Relaxed structures from a DFT study of these cases:
- bis(ethylbenzene)molybdenum adsorbed on a full inhibitor layer of butanethiol (bound by BuSH → C4H9S* + ½ H2; 5.9 per nm²) on bare Mo(110)
- the reaction Mo(PhEt)2 → C16H19Mo* + H* (by C-H scission; Mo(PhEt)2 = bis(ethylbenzene)molybdenum) at a full inhibitor layer of butanethiol (bound by BuSH → C4H9S* + ½ H2; 5.9 per nm²) on bare Mo(110)
- the reaction [C4H9S]* + Mo(PhEt)2 → [C4H9S]Mo(PhEt)* + PhEt (Mo(PhEt)2 = bis(ethylbenzene)molybdenum) at a full inhibitor layer of butanethiol (bound by BuSH → C4H9S* + ½ H2; 5.9 per nm²) on bare Mo(110)
- the reaction Mo(PhEt)2 → Mo(PhEt)* + PhEt* (Mo(PhEt)2 = bis(ethylbenzene)molybdenum) at a full inhibitor layer of butanethiol (bound by BuSH → C4H9S* + ½ H2; 5.9 per nm²) on bare Mo(110)
- bis(ethylbenzene)molybdenum adsorbed on a full inhibitor layer of butanethiol (bound by BuSH → C4H9S* + ½ H2; 5.9 per nm²), less one molecule per cell, on bare Mo(110)
- the reaction Mo(PhEt)2 → C16H19Mo* + H* (by C-H scission; Mo(PhEt)2 = bis(ethylbenzene)molybdenum) at a full inhibitor layer of butanethiol (bound by BuSH → C4H9S* + ½ H2; 5.9 per nm²), less one molecule per cell, on bare Mo(110)
- the reaction [C4H9S]* + Mo(PhEt)2 → [C4H9S]Mo(PhEt)* + PhEt (Mo(PhEt)2 = bis(ethylbenzene)molybdenum) at a full inhibitor layer of butanethiol (bound by BuSH → C4H9S* + ½ H2; 5.9 per nm²), less one molecule per cell, on bare Mo(110)
- the reaction Mo(PhEt)2 → Mo(PhEt)* + PhEt* (Mo(PhEt)2 = bis(ethylbenzene)molybdenum) at a full inhibitor layer of butanethiol (bound by BuSH → C4H9S* + ½ H2; 5.9 per nm²), less one molecule per cell, on bare Mo(110)

They can include metastable forms and reference structures, such as a clean host or a free molecule. Learned potentials proposed many of the starting structures, and made any amorphous part.

A slab (C52H101Mo89S9), relaxed in r2SCAN+rVV10 with the first 44 atoms held:
251
Lattice="12.9631 0 0 -6.1003 11.8623 0 0 0 35" pbc="T T F"
Mo 6.482 0 6
Mo 9.15 0.539 6
Mo 11.819 1.078 6
Mo 1.525 1.618 6
Mo 4.194 2.157 6
Mo 6.863 2.696 6
Mo 9.532 3.235 6
Mo -0.762 3.774 6
Mo 1.906 4.314 6
Mo 4.575 4.853 6
Mo 7.244 5.392 6
Mo -3.05 5.931 6
Mo -0.381 6.47 6
Mo 2.288 7.01 6
Mo 4.957 7.549 6
Mo 7.625 8.088 6
Mo -2.669 8.627 6
Mo 0 9.166 6
Mo 2.669 9.706 6
Mo 5.338 10.245 6
Mo -4.957 10.784 6
Mo -2.288 11.323 6
Mo 0 0 8.223
Mo 2.669 0.539 8.223
Mo 5.338 1.078 8.223
Mo 8.007 1.618 8.223
Mo 10.676 2.157 8.223
Mo 0.381 2.696 8.223
Mo 3.05 3.235 8.223
Mo 5.719 3.774 8.223
Mo 8.388 4.314 8.223
Mo -1.906 4.853 8.223
Mo 0.763 5.392 8.223
Mo 3.431 5.931 8.223
Mo 6.1 6.47 8.223
Mo 8.769 7.01 8.223
Mo -1.525 7.549 8.223
Mo 1.144 8.088 8.223
Mo 3.813 8.627 8.223
Mo 6.482 9.166 8.223
Mo -3.813 9.706 8.223
Mo -1.144 10.245 8.223
Mo 1.525 10.784 8.223
Mo 4.194 11.323 8.223
Mo 11.794 1.097 10.421
Mo 1.54 1.606 10.443
Mo 6.839 2.719 10.439
Mo 1.885 4.343 10.441
Mo -3.059 5.955 10.438
Mo 7.61 8.097 10.445
Mo 2.653 9.712 10.427
Mo 5.348 10.226 10.441
Mo -2.304 11.338 10.422
Mo 0.394 11.843 10.435
Mo 9.148 0.538 10.453
Mo 4.184 2.16 10.462
Mo 9.54 3.235 10.474
Mo -0.776 3.776 10.467
Mo 4.566 4.851 10.453
Mo 7.241 5.385 10.462
Mo -0.4 6.476 10.456
Mo 2.289 6.996 10.458
Mo 4.97 7.542 10.466
Mo -2.66 8.618 10.452
Mo 0.012 9.162 10.46
Mo -4.948 10.785 10.452
Mo 6.857 11.857 12.547
Mo 5.335 1.041 12.577
Mo 7.98 1.591 12.554
Mo 0.379 2.665 12.573
Mo 3.073 3.206 12.591
Mo 8.38 4.335 12.646
Mo -1.878 4.82 12.619
Mo 6.105 6.469 12.599
Mo 8.809 6.976 12.616
Mo 1.162 8.077 12.586
Mo 3.833 8.602 12.579
Mo -3.781 9.688 12.562
Mo -1.124 10.238 12.566
Mo 4.212 11.28 12.563
Mo 5.759 3.766 12.697
Mo 0.825 5.375 12.669
Mo 3.43 5.917 12.68
Mo -1.516 7.53 12.705
Mo 6.51 9.177 12.723
Mo 1.54 10.787 12.741
Mo 2.64 0.502 12.771
Mo 10.627 2.095 12.761
S 9.185 0.618 14.382
S 3.984 1.921 14.399
S -1.039 3.409 14.396
S 0.186 9.51 14.434
S -4.881 10.968 14.395
S 5.184 8.013 14.472
S -2.831 6.671 14.633
S 7.161 3.811 14.72
S 2.191 5.251 14.698
H 7.365 6.105 15.536
H 2.301 7.528 15.564
H -2.65 8.88 15.632
H 5.155 10.038 15.727
H 0.127 11.415 15.842
H 1.058 0.896 15.923
C 7.072 5.156 15.993
C 2.088 6.554 16.011
C -2.906 7.897 16.034
H 8.897 2.213 16.091
H 4.027 3.583 16.056
C 5.073 8.998 16.054
C 0.053 10.352 16.091
C -5.049 11.68 16.108
C 9.01 1.129 16.161
C 3.927 2.501 16.166
C -1.195 3.856 16.187
H -1.267 4.944 16.151
H 6.024 5.226 16.302
H 1.05 6.552 16.361
H -3.953 7.914 16.351
H 4.054 8.831 16.415
H -0.967 10.153 16.429
H 6.915 11.394 16.446
H 8.052 0.717 16.484
H 2.913 2.292 16.516
H 10.805 3.463 16.518
H 11.1 1.017 16.636
H 5.97 2.039 16.591
H 0.902 3.637 16.57
H -2.99 11.459 16.648
H 7.104 8.805 16.7
H 2.086 10.081 16.716
H 9.014 4.766 16.79
H 4.08 6.304 16.759
H -0.953 7.469 16.803
C 10.14 0.729 17.083
C 4.995 1.945 17.083
C -0.047 3.417 17.072
C 3.052 6.19 17.127
C 6.099 8.626 17.1
C 1.076 9.923 17.118
C -3.976 11.261 17.086
H -0.079 2.335 17.238
C 7.978 4.769 17.15
C -1.991 7.453 17.16
H 4.065 11.502 17.201
H 4.83 0.88 17.27
H 6.037 7.555 17.313
H 0.981 8.85 17.307
H -4.029 10.182 17.258
H 2.935 5.126 17.367
H -2.214 6.41 17.414
H 7.75 3.74 17.453
H 8.116 6.703 18.087
H 2.06 1.222 18.22
H 5.181 3.779 18.185
H -0.06 5.236 18.204
H 2.957 8.067 18.18
H -1.942 9.35 18.175
H 5.974 10.492 18.156
H 0.963 11.775 18.193
H 9.943 2.488 18.305
C 1.979 0.147 18.411
C 9.971 1.401 18.447
C 5.013 2.717 18.406
C -0.11 4.16 18.407
C 7.864 5.676 18.369
C 2.857 7.001 18.4
C -2.12 8.299 18.421
C 5.899 9.425 18.386
C 0.904 10.706 18.418
H 6.821 5.697 18.707
H 4.876 9.267 18.748
H 1.829 6.859 18.757
H -3.153 8.243 18.781
H -0.108 10.54 18.806
H -5.132 11.847 18.804
H 8.993 1.13 18.859
H 7.06 2.225 18.913
H 4.026 2.659 18.881
H 1.981 3.898 18.917
H -1.086 3.986 18.877
H 12.049 1.262 19.054
H 7.915 9.221 19.147
H 2.941 10.466 19.119
H -2.081 11.72 19.088
H 9.805 5.185 19.201
H 4.865 6.816 19.19
H -0.133 7.917 19.195
C 6.073 2.226 19.382
C 0.997 3.778 19.378
C 11.055 1.047 19.455
C 8.758 5.223 19.516
C 3.837 6.606 19.493
C -1.172 7.867 19.53
C 6.888 9.076 19.488
C 1.921 10.359 19.496
C -3.1 11.604 19.464
H 5.863 1.208 19.718
H 0.908 2.738 19.703
H 3.775 5.536 19.701
H 4.925 11.848 19.715
H -1.37 6.837 19.84
H 6.788 8.033 19.799
H 1.801 9.33 19.843
H -3.227 10.562 19.766
H 8.479 4.222 19.858
H 6.12 2.859 20.27
H 0.967 4.407 20.271
H 2.911 0.362 20.357
H 10.939 1.62 20.378
H 8.693 5.9 20.372
H 3.647 7.145 20.425
H -1.266 8.507 20.411
H 6.74 9.705 20.37
H 1.815 11.018 20.361
H 3.054 4.114 21.242
H -0.977 11.42 21.464
C 3.859 3.699 21.835
H 5.025 5.533 21.862
H 2.929 1.746 22.014
C 4.973 4.502 22.188
C 3.793 2.351 22.269
H 0.489 11.602 22.427
H -0.636 4.179 22.468
C -0.564 11.318 22.47
H 0.864 3.244 22.55
H -0.62 10.266 22.755
C 6.005 3.955 22.985
C 4.82 1.788 23.069
C 0.134 3.801 23.141
H 1.132 5.709 23.169
H 6.853 4.569 23.268
C 5.924 2.609 23.426
H 3.735 0.018 23.528
C 4.778 0.34 23.464
H -0.348 3.101 23.825
C 0.81 4.946 23.884
H 6.712 2.198 24.048
Mo 4.029 3.68 24.094
H 5.208 0.223 24.462
H 0.077 5.434 24.539
H 2.952 6.495 24.54
C 2.005 4.551 24.716
C 3.024 5.507 24.983
H 1.385 2.504 25.085
C 2.133 3.26 25.29
C 4.133 5.186 25.806
H 4.903 5.926 25.989
C 3.247 2.927 26.101
C 4.247 3.893 26.365
H 3.331 1.93 26.516
H 5.099 3.64 26.984

A slab (C52H101Mo89S9), relaxed in r2SCAN+rVV10 with the first 44 atoms held:
251
Lattice="12.9631 0 0 -6.1003 11.8623 0 0 0 35" pbc="T T F"
Mo 6.482 0 6
Mo 9.15 0.539 6
Mo 11.819 1.078 6
Mo 1.525 1.618 6
Mo 4.194 2.157 6
Mo 6.863 2.696 6
Mo 9.532 3.235 6
Mo -0.762 3.774 6
Mo 1.906 4.314 6
Mo 4.575 4.853 6
Mo 7.244 5.392 6
Mo -3.05 5.931 6
Mo -0.381 6.47 6
Mo 2.288 7.01 6
Mo 4.957 7.549 6
Mo 7.625 8.088 6
Mo -2.669 8.627 6
Mo 0 9.166 6
Mo 2.669 9.706 6
Mo 5.338 10.245 6
Mo -4.957 10.784 6
Mo -2.288 11.323 6
Mo 0 0 8.223
Mo 2.669 0.539 8.223
Mo 5.338 1.078 8.223
Mo 8.007 1.618 8.223
Mo 10.676 2.157 8.223
Mo 0.381 2.696 8.223
Mo 3.05 3.235 8.223
Mo 5.719 3.774 8.223
Mo 8.388 4.314 8.223
Mo -1.906 4.853 8.223
Mo 0.763 5.392 8.223
Mo 3.431 5.931 8.223
Mo 6.1 6.47 8.223
Mo 8.769 7.01 8.223
Mo -1.525 7.549 8.223
Mo 1.144 8.088 8.223
Mo 3.813 8.627 8.223
Mo 6.482 9.166 8.223
Mo -3.813 9.706 8.223
Mo -1.144 10.245 8.223
Mo 1.525 10.784 8.223
Mo 4.194 11.323 8.223
Mo 11.792 1.097 10.421
Mo 1.554 1.6 10.438
Mo -0.76 3.771 10.45
Mo 1.891 4.346 10.445
Mo 9.892 5.942 10.432
Mo 2.288 6.991 10.449
Mo 7.608 8.099 10.447
Mo -2.658 8.623 10.435
Mo 2.651 9.71 10.428
Mo 5.345 10.225 10.442
Mo -4.954 10.785 10.448
Mo -2.295 11.326 10.444
Mo 0.393 11.849 10.433
Mo 9.152 0.547 10.458
Mo 4.187 2.162 10.47
Mo 6.851 2.706 10.458
Mo 9.546 3.248 10.5
Mo 4.564 4.851 10.451
Mo 7.231 5.381 10.463
Mo -0.412 6.465 10.473
Mo 4.965 7.547 10.47
Mo 0.006 9.161 10.457
Mo 12.952 0.006 12.532
Mo 0.387 2.662 12.546
Mo 5.358 1.042 12.582
Mo 7.982 1.575 12.613
Mo 3.097 3.205 12.596
Mo 6.103 6.472 12.603
Mo 8.754 6.999 12.58
Mo -1.525 7.54 12.617
Mo 1.133 8.065 12.614
Mo 3.834 8.621 12.583
Mo -3.762 9.686 12.566
Mo -1.141 10.228 12.61
Mo 1.534 10.766 12.636
Mo 4.182 11.293 12.587
Mo 10.65 2.13 12.723
Mo 5.77 3.769 12.704
Mo 8.353 4.333 12.663
Mo -1.92 4.879 12.727
Mo 0.835 5.392 12.685
Mo 3.436 5.92 12.685
Mo 2.622 0.491 12.773
Mo 6.502 9.198 12.752
S -4.95 10.859 14.35
S 9.402 0.749 14.449
S 3.939 1.837 14.383
S -0.935 3.441 14.37
S 0.336 9.517 14.444
S -2.806 6.442 14.482
S 5.163 8.019 14.485
S 7.163 3.706 14.736
S 2.23 5.202 14.709
H 2.397 7.457 15.595
H 7.436 5.93 15.717
H -2.253 8.408 15.744
H 5.11 10.02 15.79
H -1.003 7.173 15.905
C -2.081 7.347 15.944
H 2.119 10.095 15.937
H 0.869 11.353 15.898
H 11.075 1.387 16.016
C 6.943 5.008 16.041
H -0.621 5.08 16.043
C 2.086 6.499 16.02
C 1.043 10.278 15.993
H 1.067 0.593 16.082
C 9.986 1.426 16.086
H 9.653 2.466 16.069
C -0.896 4.028 16.126
H 5.868 5.198 16.109
C 4.973 8.974 16.081
C -5.073 11.364 16.131
C 3.846 2.191 16.198
H 3.88 3.283 16.244
H 1.023 6.573 16.267
H 3.927 8.837 16.366
H 2.853 1.869 16.521
H 1.075 3.331 16.526
H -1.922 3.962 16.492
H 6.89 11.072 16.458
H 5.919 1.793 16.57
H -3.01 11 16.583
H 6.944 8.625 16.853
H 4.851 0.478 17.046
C 4.949 1.57 17.031
C 0.086 3.286 16.996
H 3.957 6.11 17.009
C -3.993 10.804 17.03
H -0.186 2.227 17.07
H -4.087 9.714 17.105
C 5.904 8.533 17.188
H 0.475 8.608 17.209
C 9.485 0.709 17.317
H 8.592 4.375 17.264
H -2.723 5.806 17.305
C 2.887 6.115 17.253
C -2.688 6.899 17.26
H 9.235 7.242 17.315
C 0.43 9.699 17.251
H -0.634 9.962 17.289
H 3.649 11.508 17.271
H 8.393 0.763 17.354
C 7.503 4.478 17.352
H 5.745 7.471 17.395
H 7.122 3.465 17.522
H 2.635 5.09 17.551
H 2.91 8.078 18.093
H 2.161 0.662 18.302
H 0.416 4.953 18.317
H 5.843 10.404 18.261
H 4.997 3.22 18.403
C 0.155 3.891 18.396
H 7.591 6.349 18.406
H -0.855 7.088 18.352
C 2.606 7.075 18.401
H -1.859 8.514 18.408
H 2.205 9.961 18.431
C -4.081 11.445 18.414
H 11.173 1.337 18.499
C 4.893 2.128 18.453
H 1.522 7.127 18.547
C -1.894 7.423 18.451
C 5.691 9.338 18.47
C 1.14 10.202 18.504
H 1.093 11.29 18.516
C 10.078 1.333 18.582
H 9.774 2.386 18.633
C 7.167 5.352 18.554
H 6.079 5.49 18.598
H 2.147 3.157 18.758
H 4.645 9.244 18.784
H -5.093 11.315 18.813
H 3.899 1.942 18.872
H -0.838 3.853 18.863
H 6.945 1.691 18.984
H -2.05 11.039 19.021
C 1.175 3.166 19.258
H 7.652 8.922 19.294
C 5.94 1.553 19.39
H 0.876 2.126 19.415
C -3.064 10.9 19.402
H 5.782 0.485 19.544
H 4.337 6.526 19.595
C 6.604 8.897 19.606
H -3.209 9.832 19.578
C 3.267 6.716 19.722
H 8.725 4.539 19.823
C -2.44 6.976 19.798
C 0.587 9.657 19.815
C 9.676 0.619 19.868
C 7.658 4.771 19.873
H -2.387 5.889 19.901
H -3.488 7.263 19.92
H 6.38 7.873 19.914
H 0.666 8.569 19.866
H -0.468 9.91 19.944
H 3.925 11.445 19.866
H 8.592 0.6 19.993
H 7.131 3.848 20.117
H 1.313 3.621 20.24
H 2.815 5.823 20.158
H 5.903 2.029 20.371
H -3.129 11.404 20.369
H 3.748 3.99 20.45
H 3.159 7.524 20.452
H 6.502 9.542 20.482
H -1.874 7.416 20.622
H 10.1 1.117 20.742
H 7.51 5.466 20.703
H 1.131 10.071 20.669
H 3.123 1.665 21.068
H -0.702 2.964 21.27
H 12.27 0.493 21.448
C 3.936 3.636 21.455
H 0.96 1.115 21.607
H 0.313 5.036 21.666
C 3.584 2.31 21.809
H -1.12 11.44 21.972
C -0.025 1.086 22.076
H 4.79 5.507 22.142
C -0.564 2.502 22.251
C 4.542 4.485 22.407
H 11.401 2.454 22.707
C 0.622 4.718 22.656
H 2.681 0.033 22.902
H 0.078 0.569 23.032
C -1.337 11.34 23.038
C 3.846 1.805 23.109
C 0.29 3.411 23.099
H 1.608 6.6 23.116
H -1.541 10.288 23.245
Mo 2.584 3.716 23.301
C 3.579 0.363 23.432
C 1.35 5.613 23.483
H -0.437 11.629 23.585
C 4.784 4.008 23.718
C 4.444 2.672 24.06
C 0.72 3.01 24.392
H 3.373 0.26 24.501
H 5.217 4.664 24.464
H 0.497 2.011 24.748
C 1.738 5.212 24.784
H 4.625 2.31 25.067
C 1.428 3.907 25.235
H 2.303 5.886 25.417
H 1.757 3.58 26.215

A slab (C48H92Mo89S8), relaxed in r2SCAN+rVV10 with the first 44 atoms held:
237
Lattice="12.9631 0 0 -6.1003 11.8623 0 0 0 32.5" pbc="T T F"
Mo 6.482 0 6
Mo 9.15 0.539 6
Mo 11.819 1.078 6
Mo 1.525 1.618 6
Mo 4.194 2.157 6
Mo 6.863 2.696 6
Mo 9.532 3.235 6
Mo -0.762 3.774 6
Mo 1.906 4.314 6
Mo 4.575 4.853 6
Mo 7.244 5.392 6
Mo -3.05 5.931 6
Mo -0.381 6.47 6
Mo 2.288 7.01 6
Mo 4.957 7.549 6
Mo 7.625 8.088 6
Mo -2.669 8.627 6
Mo 0 9.166 6
Mo 2.669 9.706 6
Mo 5.338 10.245 6
Mo -4.957 10.784 6
Mo -2.288 11.323 6
Mo 0 0 8.223
Mo 2.669 0.539 8.223
Mo 5.338 1.078 8.223
Mo 8.007 1.618 8.223
Mo 10.676 2.157 8.223
Mo 0.381 2.696 8.223
Mo 3.05 3.235 8.223
Mo 5.719 3.774 8.223
Mo 8.388 4.314 8.223
Mo -1.906 4.853 8.223
Mo 0.763 5.392 8.223
Mo 3.431 5.931 8.223
Mo 6.1 6.47 8.223
Mo 8.769 7.01 8.223
Mo -1.525 7.549 8.223
Mo 1.144 8.088 8.223
Mo 3.813 8.627 8.223
Mo 6.482 9.166 8.223
Mo -3.813 9.706 8.223
Mo -1.144 10.245 8.223
Mo 1.525 10.784 8.223
Mo 4.194 11.323 8.223
Mo 9.147 0.542 10.445
Mo 11.801 1.096 10.438
Mo 1.545 1.603 10.444
Mo 6.834 2.72 10.435
Mo 1.884 4.345 10.438
Mo 7.26 5.37 10.431
Mo -3.053 5.953 10.437
Mo 2.647 9.723 10.428
Mo 5.358 10.225 10.437
Mo -2.309 11.335 10.427
Mo 0.388 11.843 10.434
Mo 4.184 2.163 10.458
Mo 9.551 3.23 10.474
Mo -0.779 3.766 10.468
Mo 4.55 4.857 10.47
Mo -0.377 6.471 10.476
Mo 2.304 7.001 10.451
Mo 4.972 7.547 10.45
Mo 7.605 8.096 10.453
Mo -2.661 8.616 10.456
Mo 0.008 9.165 10.462
Mo -4.952 10.779 10.471
Mo 7.976 1.595 12.54
Mo 3.819 8.649 12.541
Mo 5.323 1.047 12.566
Mo 0.397 2.699 12.583
Mo 3.052 3.273 12.623
Mo 8.392 4.325 12.626
Mo -1.892 4.83 12.632
Mo 0.842 5.417 12.609
Mo 6.146 6.453 12.567
Mo 8.794 6.976 12.627
Mo 1.144 8.063 12.62
Mo -3.799 9.692 12.582
Mo -1.138 10.239 12.573
Mo 4.225 11.27 12.572
Mo 6.855 11.838 12.57
Mo 5.762 3.754 12.71
Mo 3.435 5.927 12.684
Mo -1.512 7.528 12.704
Mo 6.485 9.142 12.747
Mo 1.538 10.799 12.737
Mo 2.648 0.525 12.769
Mo 10.628 2.083 12.758
S 9.154 0.569 14.349
S 4.909 7.533 14.335
S 4.033 2.002 14.38
S -1.01 3.403 14.376
S 0.212 9.508 14.41
S -4.828 11.03 14.431
S -2.812 6.657 14.623
S 7.229 3.729 14.691
H 7.47 6 15.527
H -2.538 8.857 15.618
H 1.314 4.108 15.89
H 0.272 5.514 15.924
H 1.198 0.955 15.995
H 4.267 3.662 16.035
C 7.205 5.047 15.991
C -2.802 7.88 16.028
H 0.234 11.302 15.952
C 9.085 1.003 16.145
H 8.978 2.089 16.13
C 4.088 2.589 16.148
C 0.209 10.222 16.123
C -0.757 3.655 16.191
C 4.712 7.607 16.178
C -4.909 11.735 16.165
H 3.744 8.089 16.335
H 11.2 0.878 16.417
C 0.449 4.544 16.407
H 6.181 5.107 16.37
H -3.835 7.928 16.387
H 8.155 0.576 16.528
H 6.106 1.963 16.463
H 3.078 2.448 16.544
H 4.65 6.572 16.523
H 6.802 7.912 16.545
H 5.862 9.391 16.461
H -0.767 9.966 16.541
H 7.071 11.448 16.549
H -0.616 2.664 16.631
H -1.679 4.098 16.578
H 2.299 10.014 16.557
H -2.829 11.429 16.582
H 9.184 4.616 16.655
H -0.822 7.461 16.735
C 5.846 8.36 16.838
C 10.291 0.572 16.946
C 5.154 1.938 17.005
C 1.337 9.749 17.011
H 4.235 11.34 17.024
C 8.176 4.643 17.086
C -1.851 7.406 17.112
H 1.317 8.655 17.079
C -3.794 11.287 17.084
H 4.908 0.886 17.183
H -2.041 6.346 17.318
H -3.89 10.215 17.278
H 7.947 3.62 17.408
H 1.867 6.58 17.548
H 2.889 5.155 17.682
C 0.769 4.745 17.884
H 8.411 6.575 17.992
H 5.532 3.724 18.136
C 1.99 5.634 18.082
H 2.465 1.256 18.213
H 10.156 2.294 18.22
H -1.792 9.258 18.205
C 10.243 1.207 18.335
C 5.292 2.673 18.338
C 8.163 5.556 18.303
H 1.221 11.45 18.32
C 2.282 0.193 18.408
H 0.932 3.767 18.355
H -0.098 5.184 18.391
C -1.974 8.199 18.407
C 5.712 8.352 18.358
C 1.214 10.359 18.406
H 4.766 8.823 18.637
H -0.59 1.233 18.709
H 7.148 5.601 18.715
H 5.647 7.315 18.706
H 6.957 10.09 18.711
H 1.275 0.141 18.834
H 9.332 0.882 18.849
H 7.312 1.999 18.753
H -3.006 8.142 18.77
H 7.815 8.56 18.839
H 0.235 10.099 18.822
H 4.326 2.671 18.85
H 10.143 4.985 18.981
H 3.287 10.259 19.022
H -1.81 11.502 19.021
H 2.166 5.859 19.138
H 0.007 7.703 19.146
C 6.866 9.057 19.054
C 11.455 0.882 19.19
C 6.346 2.074 19.259
H 5.454 11.667 19.347
C 9.131 5.093 19.384
H 2.347 8.827 19.445
C 2.308 9.917 19.365
C -2.82 11.543 19.437
C -1.03 7.713 19.497
H 6.06 1.072 19.586
H 2.653 3.746 19.794
H 8.836 4.119 19.784
H -1.285 6.696 19.804
H -3.083 10.534 19.766
H 6.737 9.075 20.138
H 11.39 1.357 20.172
H 6.486 2.684 20.154
H 9.178 5.799 20.215
H 3.306 0.327 20.317
H -1.074 8.348 20.386
H 2.149 10.322 20.367
H 0.668 2.391 20.479
C 2.658 3.222 20.74
C 1.531 2.457 21.133
H -5.552 11.429 21.079
H 0.513 6.219 21.191
H 4.64 3.909 21.296
H -1.413 4.658 21.358
C 3.784 3.315 21.593
H 2.746 6.894 22.084
C 0.815 5.903 22.183
C -5.634 11.382 22.167
H -0.583 1.392 22.395
C 1.508 1.789 22.385
H -2.244 6.755 22.442
H 6.462 10.767 22.415
C -1.433 4.74 22.45
H -4.739 10.882 22.544
H 9.489 5.489 22.563
Mo 1.942 4.011 22.737
C 2.084 6.284 22.688
C 0.337 0.925 22.758
C 3.774 2.657 22.846
H -1.715 3.756 22.837
C -2.471 5.779 22.878
C -0.061 5.091 22.953
C 2.639 1.9 23.237
H 4.626 2.738 23.509
H 0.257 0.871 23.847
H -2.475 5.894 23.964
C 2.492 5.852 23.973
H 2.626 1.406 24.203
C 0.36 4.669 24.24
H 3.471 6.123 24.351
C 1.631 5.039 24.749
H -0.296 4.041 24.834
H 1.946 4.692 25.725
